Relaxed structures: P4/mmm FePt(100) on Pnma YAlO3(001)

4 cells of FePt(100) on 1 of YAlO3(001), with [010] along [100]; the film is strained by −0.8% and −2.7% in the plane and +1.9% along its normal. The learned potential PET-MAD placed the film on the substrate, for up to three pairs of terminations. DFT then relaxed up to 6 Å on each side of the interface, with the rest of the substrate held and the rest of the film rigid, and the same atoms of each slab alone.

The interface (14 Al, 20 Fe, 42 O, 20 Pt and 14 Y atoms), relaxed in r2SCAN+rVV10:
110
Lattice="5.3082 0 0 0 7.3587 0 0 0 44.8" pbc="T T F"
O 1.717 0.129 6.699
O 1.718 3.551 6.697
O 0.017 5.519 7.239
Y 2.765 1.843 7.535
Y 2.428 5.521 7.505
O 5.098 1.84 7.731
Al 0.158 3.725 7.661
Al 0.158 7.313 7.662
O 3.788 3.954 8.624
O 3.788 7.083 8.626
O 1.081 3.957 9.215
O 1.083 7.078 9.213
O 2.512 1.839 9.746
Y 5.016 5.519 10.092
Al 2.664 0.001 10.178
Y 0.253 1.84 10.232
Al 2.664 3.677 10.179
O 2.791 5.518 10.604
O 4.205 0.337 11.25
O 4.205 3.342 11.25
O 1.565 0.328 11.721
O 1.565 3.351 11.721
O 0.111 5.519 12.336
Y 2.93 1.84 12.704
Al 0 0 12.765
Al 0 3.679 12.765
Y 2.378 5.519 12.826
O 5.197 1.84 13.194
O 3.752 4.001 13.831
O 3.752 7.037 13.831
O 1.098 4.001 14.283
O 1.098 7.037 14.283
O 2.543 1.84 14.92
Al 2.654 0 15.349
Al 2.654 3.679 15.349
Y 5.032 5.519 15.288
Y 0.276 1.84 15.41
O 2.765 5.519 15.779
O 4.21 0.322 16.415
O 4.21 3.357 16.415
O 1.556 0.322 16.867
O 1.556 3.357 16.867
O 0.111 5.519 17.504
Al 0 0 17.933
Y 2.93 1.84 17.872
Al 0 3.679 17.933
Y 2.378 5.519 17.994
O 5.197 1.84 18.363
O 3.743 4.006 18.975
O 3.743 7.032 18.975
O 1.106 3.987 19.465
O 1.106 7.051 19.465
O 2.552 1.84 20.111
Y 5.026 5.519 20.428
Al 2.674 0.001 20.523
Al 2.674 3.678 20.523
Y 0.299 1.839 20.59
O 2.762 5.519 20.943
O 4.274 0.223 21.477
O 4.274 3.456 21.477
O 1.638 0.291 22.12
O 1.639 3.388 22.12
O 0.194 5.519 22.745
Al 5.282 0.023 22.985
Al 5.282 3.655 22.985
Y 2.474 5.518 23.161
Y 2.893 1.839 23.3
O 5.186 1.839 23.294
O 3.775 3.874 24.116
O 3.776 7.163 24.116
Fe 5.289 3.703 25.69
Fe 5.29 7.331 25.69
Fe 2.632 3.708 25.778
Fe 2.633 7.325 25.778
Pt 1.3 1.837 26.886
Pt 1.293 5.517 26.92
Pt 3.951 1.838 26.963
Pt 3.956 5.517 27.058
Fe 2.627 0.005 28.378
Fe 5.285 0.012 28.353
Fe 2.627 3.67 28.378
Fe 5.285 3.663 28.353
Pt 1.303 1.837 29.73
Pt 1.302 5.517 29.728
Pt 3.96 1.837 29.751
Pt 3.96 5.516 29.773
Fe 2.634 3.677 31.097
Fe 5.288 3.677 31.097
Fe 2.634 7.356 31.097
Fe 5.288 7.356 31.097
Pt 1.307 1.837 32.487
Pt 3.961 1.837 32.487
Pt 1.307 5.516 32.487
Pt 3.961 5.516 32.487
Fe 2.634 3.677 33.877
Fe 5.288 3.677 33.877
Fe 2.634 7.356 33.877
Fe 5.288 7.356 33.877
Pt 1.307 1.837 35.267
Pt 3.961 1.837 35.267
Pt 1.307 5.516 35.267
Pt 3.961 5.516 35.267
Fe 2.634 3.677 36.656
Fe 5.288 3.677 36.656
Fe 2.634 7.356 36.656
Fe 5.288 7.356 36.656
Pt 1.307 1.837 38.046
Pt 3.961 1.837 38.046
Pt 1.307 5.516 38.046
Pt 3.961 5.516 38.046

The strained slab of P4/mmm FePt(100) alone (20 Fe and 20 Pt atoms), relaxed in r2SCAN+rVV10:
40
Lattice="5.3082 0 0 0 7.3587 0 0 0 25.6" pbc="T T F"
Fe 2.26 0.004 6.809
Fe 4.914 0.004 6.809
Fe 2.26 3.683 6.809
Fe 4.914 3.683 6.809
Pt 0.933 1.844 7.922
Pt 3.587 1.844 7.922
Pt 0.933 5.523 7.922
Pt 3.587 5.523 7.922
Fe 2.26 0.004 9.327
Fe 4.914 0.004 9.327
Fe 2.26 3.683 9.327
Fe 4.914 3.683 9.327
Pt 0.933 1.844 10.73
Pt 3.587 1.844 10.73
Pt 0.933 5.523 10.73
Pt 3.587 5.523 10.73
Fe 2.261 0.004 12.105
Fe 4.915 0.004 12.105
Fe 2.261 3.683 12.105
Fe 4.915 3.683 12.105
Pt 0.934 1.844 13.495
Pt 3.588 1.844 13.495
Pt 0.934 5.523 13.495
Pt 3.588 5.523 13.495
Fe 2.261 0.004 14.885
Fe 4.915 0.004 14.885
Fe 2.261 3.683 14.885
Fe 4.915 3.683 14.885
Pt 0.934 1.844 16.274
Pt 3.588 1.844 16.274
Pt 0.934 5.523 16.274
Pt 3.588 5.523 16.274
Fe 2.261 0.004 17.664
Fe 4.915 0.004 17.664
Fe 2.261 3.683 17.664
Fe 4.915 3.683 17.664
Pt 0.934 1.844 19.054
Pt 3.588 1.844 19.054
Pt 0.934 5.523 19.054
Pt 3.588 5.523 19.054

The interface (14 Al, 20 Fe, 42 O, 20 Pt and 14 Y atoms), relaxed in r2SCAN+rVV10:
110
Lattice="5.3082 0 0 0 7.3587 0 0 0 44.8" pbc="T T F"
O 3.392 0.106 6.572
O 1.704 3.605 6.66
O 0.145 5.619 7.172
Y 2.457 5.644 7.5
Y 2.761 1.975 7.558
Al 0.192 3.791 7.644
Al 4.95 7.308 7.601
O 5.194 1.831 7.766
O 3.8 3.99 8.53
O 3.868 6.945 8.955
O 1.193 7.127 8.986
O 1.087 3.94 9.226
O 2.57 1.857 9.786
Y 0.251 1.824 10.214
Al 2.662 3.687 10.228
Y 5.096 5.529 10.162
Al 2.661 7.352 10.233
O 2.75 5.495 10.675
O 4.232 3.365 11.254
O 4.185 0.361 11.353
O 1.52 0.319 11.698
O 1.568 3.343 11.762
O 0.111 5.519 12.38
Y 2.93 1.84 12.748
Al 0 0 12.809
Al 0 3.679 12.809
Y 2.378 5.519 12.87
O 5.197 1.84 13.238
O 3.752 4.001 13.875
O 3.752 7.037 13.875
O 1.098 4.001 14.327
O 1.098 7.037 14.327
O 2.543 1.84 14.964
Y 5.032 5.519 15.332
Al 2.654 0 15.393
Al 2.654 3.679 15.393
Y 0.276 1.84 15.454
O 2.765 5.519 15.822
O 4.21 0.322 16.459
O 4.21 3.357 16.459
O 1.556 0.322 16.911
O 1.556 3.357 16.911
O 0.111 5.519 17.548
Y 2.93 1.84 17.916
Al 0 0 17.977
Al 0 3.679 17.977
Y 2.378 5.519 18.038
O 5.197 1.84 18.406
O 3.745 4.018 19.028
O 3.767 7.037 19.073
O 1.089 3.985 19.527
O 1.103 7.024 19.469
O 2.569 1.853 20.119
Y 5.027 5.516 20.517
Al 2.65 0.005 20.555
Y 0.252 1.826 20.628
Al 2.664 3.668 20.57
O 2.732 5.508 21.009
O 4.255 3.44 21.553
O 4.151 0.216 21.735
O 1.527 0.397 21.933
O 1.612 3.362 22.2
O 0.159 5.512 22.828
Al 0.172 0.046 23.081
Al 5.243 3.621 23.083
Y 2.466 5.44 23.229
Y 2.84 1.759 23.346
O 5.139 1.81 23.438
O 3.721 3.822 24.181
O 1.57 7.257 24.336
Fe 0.011 3.675 25.79
Fe 5.296 7.321 25.839
Fe 2.627 3.682 25.872
Fe 2.69 7.302 25.941
Pt 3.975 1.821 27.069
Pt 1.323 1.86 27.081
Pt 1.321 5.453 27.118
Pt 3.987 5.495 27.128
Fe 5.297 3.641 28.516
Fe 2.662 3.65 28.543
Fe 2.642 7.339 28.515
Fe 5.307 7.347 28.473
Pt 1.32 1.81 29.881
Pt 3.978 1.806 29.879
Pt 1.319 5.498 29.886
Pt 3.978 5.502 29.891
Fe 2.647 3.654 31.237
Fe 5.301 3.654 31.237
Fe 2.647 7.333 31.237
Fe 5.301 7.333 31.237
Pt 1.32 1.814 32.627
Pt 3.974 1.814 32.627
Pt 1.32 5.494 32.627
Pt 3.974 5.494 32.627
Fe 2.647 3.654 34.016
Fe 5.301 3.654 34.016
Fe 2.647 7.333 34.016
Fe 5.301 7.333 34.016
Pt 1.32 1.814 35.406
Pt 3.974 1.814 35.406
Pt 1.32 5.494 35.406
Pt 3.974 5.494 35.406
Fe 2.647 3.654 36.796
Fe 5.301 3.654 36.796
Fe 2.647 7.333 36.796
Fe 5.301 7.333 36.796
Pt 1.32 1.814 38.185
Pt 3.974 1.814 38.185
Pt 1.32 5.494 38.185
Pt 3.974 5.494 38.185

The interface (14 Al, 20 Fe, 42 O, 20 Pt and 14 Y atoms), relaxed in r2SCAN+rVV10:
110
Lattice="5.3082 0 0 0 7.3587 0 0 0 44.8" pbc="T T F"
O 1.717 0.129 6.553
O 1.718 3.551 6.551
O 0.017 5.519 7.093
Y 2.765 1.843 7.389
Y 2.428 5.521 7.359
Al 0.158 3.725 7.515
Al 0.158 7.313 7.516
O 5.098 1.84 7.585
O 3.788 3.954 8.478
O 3.788 7.083 8.48
O 1.081 3.957 9.069
O 1.083 7.078 9.067
O 2.512 1.839 9.6
Y 5.016 5.519 9.946
Al 2.664 0.001 10.033
Al 2.664 3.677 10.033
Y 0.253 1.84 10.087
O 2.791 5.518 10.458
O 4.205 0.337 11.104
O 4.205 3.342 11.104
O 1.565 0.328 11.575
O 1.565 3.351 11.575
O 0.111 5.519 12.19
Al 0 0 12.619
Y 2.93 1.84 12.558
Al 0 3.679 12.619
Y 2.378 5.519 12.68
O 5.197 1.84 13.049
O 3.752 4.001 13.685
O 3.752 7.037 13.685
O 1.098 4.001 14.137
O 1.098 7.037 14.137
O 2.543 1.84 14.774
Y 5.032 5.519 15.142
Al 2.654 0 15.203
Al 2.654 3.679 15.203
Y 0.276 1.84 15.264
O 2.765 5.519 15.633
O 4.21 0.322 16.27
O 4.21 3.357 16.27
O 1.556 0.322 16.721
O 1.556 3.357 16.721
O 0.111 5.519 17.358
Y 2.93 1.84 17.726
Al 0 0 17.787
Al 0 3.679 17.787
Y 2.378 5.519 17.848
O 5.197 1.84 18.217
O 3.746 4.007 18.834
O 3.746 7.031 18.834
O 1.112 3.995 19.319
O 1.112 7.043 19.319
O 2.533 1.839 19.96
Y 5.032 5.519 20.3
Al 2.678 0.015 20.394
Y 0.289 1.84 20.414
Al 2.678 3.664 20.394
O 2.765 5.519 20.825
O 4.29 0.244 21.314
O 4.29 3.435 21.314
O 1.586 0.265 21.979
O 1.587 3.414 21.979
O 0.134 5.519 22.684
Al 5.185 0.053 22.86
Al 5.185 3.626 22.86
Y 2.379 5.519 23.012
O 0.092 1.839 23.327
Y 2.431 1.84 23.403
O 3.63 3.797 23.814
O 3.63 7.241 23.815
Pt 0.989 3.772 25.688
Pt 0.989 7.261 25.688
Pt 3.647 3.719 25.851
Pt 3.647 7.314 25.851
Fe 2.217 1.837 27.034
Fe 5.017 1.837 27.04
Fe 2.22 5.516 27.156
Fe 4.991 5.517 27.192
Pt 3.613 0.037 28.533
Pt 3.613 3.637 28.533
Pt 0.959 0.036 28.563
Pt 0.959 3.638 28.563
Fe 2.285 1.837 29.942
Fe 4.948 1.837 29.942
Fe 2.287 5.516 29.918
Fe 4.947 5.516 29.925
Pt 0.965 3.676 31.304
Pt 3.619 3.676 31.304
Pt 0.965 7.356 31.304
Pt 3.619 7.356 31.304
Fe 2.292 1.837 32.694
Fe 4.946 1.837 32.694
Fe 2.292 5.516 32.694
Fe 4.946 5.516 32.694
Pt 0.965 3.676 34.083
Pt 3.619 3.676 34.083
Pt 0.965 7.356 34.083
Pt 3.619 7.356 34.083
Fe 2.292 1.837 35.473
Fe 4.946 1.837 35.473
Fe 2.292 5.516 35.473
Fe 4.946 5.516 35.473
Pt 0.965 3.676 36.863
Pt 3.619 3.676 36.863
Pt 0.965 7.356 36.863
Pt 3.619 7.356 36.863
Fe 2.292 1.837 38.252
Fe 4.946 1.837 38.252
Fe 2.292 5.516 38.252
Fe 4.946 5.516 38.252

The strained slab of P4/mmm FePt(100) alone (20 Fe and 20 Pt atoms), relaxed in r2SCAN+rVV10:
40
Lattice="5.3082 0 0 0 7.3587 0 0 0 25.6" pbc="T T F"
Pt 1.021 3.674 6.625
Pt 3.675 3.674 6.625
Pt 1.021 7.353 6.625
Pt 3.675 7.353 6.625
Fe 2.348 1.834 7.888
Fe 5.002 1.834 7.888
Fe 2.348 5.513 7.888
Fe 5.002 5.513 7.888
Pt 1.021 3.674 9.363
Pt 3.675 3.674 9.363
Pt 1.021 7.353 9.363
Pt 3.675 7.353 9.363
Fe 2.347 1.834 10.741
Fe 5.002 1.834 10.741
Fe 2.347 5.513 10.741
Fe 5.002 5.513 10.741
Pt 1.02 3.674 12.105
Pt 3.674 3.674 12.105
Pt 1.02 7.353 12.105
Pt 3.674 7.353 12.105
Fe 2.347 1.834 13.495
Fe 5.001 1.834 13.495
Fe 2.347 5.513 13.495
Fe 5.001 5.513 13.495
Pt 1.02 3.674 14.885
Pt 3.674 3.674 14.885
Pt 1.02 7.353 14.885
Pt 3.674 7.353 14.885
Fe 2.347 1.834 16.274
Fe 5.001 1.834 16.274
Fe 2.347 5.513 16.274
Fe 5.001 5.513 16.274
Pt 1.02 3.674 17.664
Pt 3.674 3.674 17.664
Pt 1.02 7.353 17.664
Pt 3.674 7.353 17.664
Fe 2.347 1.834 19.054
Fe 5.001 1.834 19.054
Fe 2.347 5.513 19.054
Fe 5.001 5.513 19.054
